Relaxed structures: Fm-3m TiN(100) on Pa-3 PtP2(100)

4 cells of TiN(100) on 1 of PtP2(100), with [01-1] along [010]; the film is strained by −4.6% and −4.6% in the plane and +1.7% along its normal. The learned potential PET-MAD placed the film on the substrate, for up to three pairs of terminations. DFT then relaxed up to 6 Å on each side of the interface, with the rest of the substrate held and the rest of the film rigid, and the same atoms of each slab alone.

The interface (24 N, 32 P, 16 Pt and 24 Ti atoms), relaxed in r2SCAN+rVV10:
96
Lattice="5.7128 0 0 0 5.7128 0 0 0 48" pbc="T T F"
P 5.02 0.727 6.734
P 3.548 3.588 6.739
Pt 2.9 0.003 7.417
Pt 5.668 2.86 7.415
P 2.221 2.241 7.837
P 0.633 5.098 7.839
P 5.078 2.217 9.56
P 3.492 5.073 9.563
Pt 2.852 2.851 10.172
Pt 0.004 5.709 10.174
P 2.219 0.636 10.781
P 0.638 3.492 10.779
P 5.085 0.628 12.385
P 3.484 3.484 12.385
Pt 2.856 0 13.013
Pt 0 2.856 13.013
P 2.228 2.228 13.641
P 0.628 5.085 13.641
P 5.085 2.228 15.241
P 3.484 5.085 15.241
Pt 0 0 15.869
Pt 2.856 2.856 15.869
P 2.228 0.628 16.497
P 0.628 3.484 16.497
P 5.085 0.628 18.098
P 3.484 3.484 18.098
Pt 2.856 0 18.726
Pt 0 2.856 18.726
P 2.228 2.228 19.354
P 0.628 5.085 19.354
P 5.085 2.228 20.954
P 3.484 5.085 20.954
Pt 0 0 21.582
Pt 2.856 2.856 21.582
P 2.228 0.628 22.21
P 0.628 3.484 22.21
P 5.092 0.628 23.816
P 3.477 3.485 23.816
Pt 5.704 2.855 24.429
Pt 2.864 5.711 24.429
P 2.216 2.221 25.049
P 0.639 5.078 25.049
P 5.062 2.267 26.728
P 3.506 5.124 26.728
Pt 0.018 0.061 27.327
Pt 2.837 2.918 27.328
P 2.252 0.704 27.938
P 0.603 3.56 27.938
Ti 5.705 0.309 29.865
Ti 2.862 3.166 29.866
Ti 2.834 0.334 30.418
N 4.293 1.753 30.367
Ti 0.02 3.19 30.418
N 4.274 4.61 30.367
N 1.416 1.76 30.47
N 1.438 4.617 30.47
N 2.857 0.329 32.543
N 5.71 3.186 32.543
N 5.707 0.328 32.589
Ti 1.425 1.756 32.56
Ti 4.286 1.758 32.554
N 2.859 3.185 32.588
Ti 1.428 4.613 32.56
Ti 4.28 4.615 32.554
Ti 2.853 0.329 34.641
Ti 0.001 3.186 34.641
Ti 0 0.328 34.733
Ti 2.854 3.185 34.732
N 1.427 1.757 34.759
N 4.283 1.756 34.752
N 1.427 4.614 34.759
N 4.284 4.613 34.752
N 2.856 0.328 36.885
N 5.712 0.328 36.885
Ti 1.427 1.757 36.913
Ti 4.283 1.757 36.913
N 2.856 3.184 36.885
N 5.712 3.184 36.885
Ti 1.427 4.614 36.913
Ti 4.283 4.614 36.913
Ti 2.852 0.327 39.026
Ti 5.709 0.327 39.026
N 1.426 1.755 39.045
N 4.282 1.755 39.045
Ti 2.852 3.184 39.026
Ti 5.709 3.184 39.026
N 1.426 4.612 39.045
N 4.282 4.612 39.045
Ti 1.426 1.756 41.069
Ti 4.283 1.756 41.069
Ti 1.426 4.612 41.069
Ti 4.283 4.612 41.069
N 2.855 0.329 41.305
N 5.711 0.329 41.305
N 2.855 3.185 41.305
N 5.711 3.185 41.305

The strained slab of Fm-3m TiN(100) alone (24 N and 24 Ti atoms), relaxed in r2SCAN+rVV10:
48
Lattice="5.7128 0 0 0 5.7128 0 0 0 24" pbc="T T F"
N 1.428 1.755 6.53
N 4.284 1.755 6.53
N 1.428 4.611 6.53
N 4.284 4.611 6.53
Ti 2.856 0.327 6.74
Ti 5.712 0.327 6.74
Ti -0.001 3.183 6.74
Ti 2.856 3.183 6.74
N 2.856 0.327 8.752
N 5.712 0.327 8.752
Ti 1.428 1.755 8.79
Ti 4.284 1.755 8.79
N 2.856 3.183 8.752
N 5.712 3.183 8.752
Ti 1.428 4.611 8.79
Ti 4.284 4.611 8.79
Ti -0.001 0.327 10.875
Ti 2.856 0.327 10.875
N 1.428 1.755 10.939
N 4.284 1.755 10.939
Ti -0.001 3.183 10.875
Ti 2.856 3.183 10.875
N 1.428 4.611 10.939
N 4.284 4.611 10.939
N 0 0.326 13.062
N 2.856 0.326 13.062
Ti 1.427 1.755 13.091
Ti 4.284 1.755 13.091
N 0 3.182 13.062
N 2.856 3.182 13.062
Ti 1.427 4.612 13.091
Ti 4.284 4.612 13.091
Ti 2.853 0.326 15.203
Ti 5.709 0.326 15.203
N 1.426 1.754 15.222
N 4.283 1.754 15.222
Ti 2.853 3.182 15.203
Ti 5.709 3.182 15.203
N 1.426 4.61 15.222
N 4.283 4.61 15.222
Ti 1.427 1.754 17.247
Ti 4.283 1.754 17.247
Ti 1.427 4.61 17.247
Ti 4.283 4.61 17.247
N 2.855 0.327 17.483
N 5.711 0.327 17.483
N 2.855 3.184 17.483
N 5.711 3.184 17.483
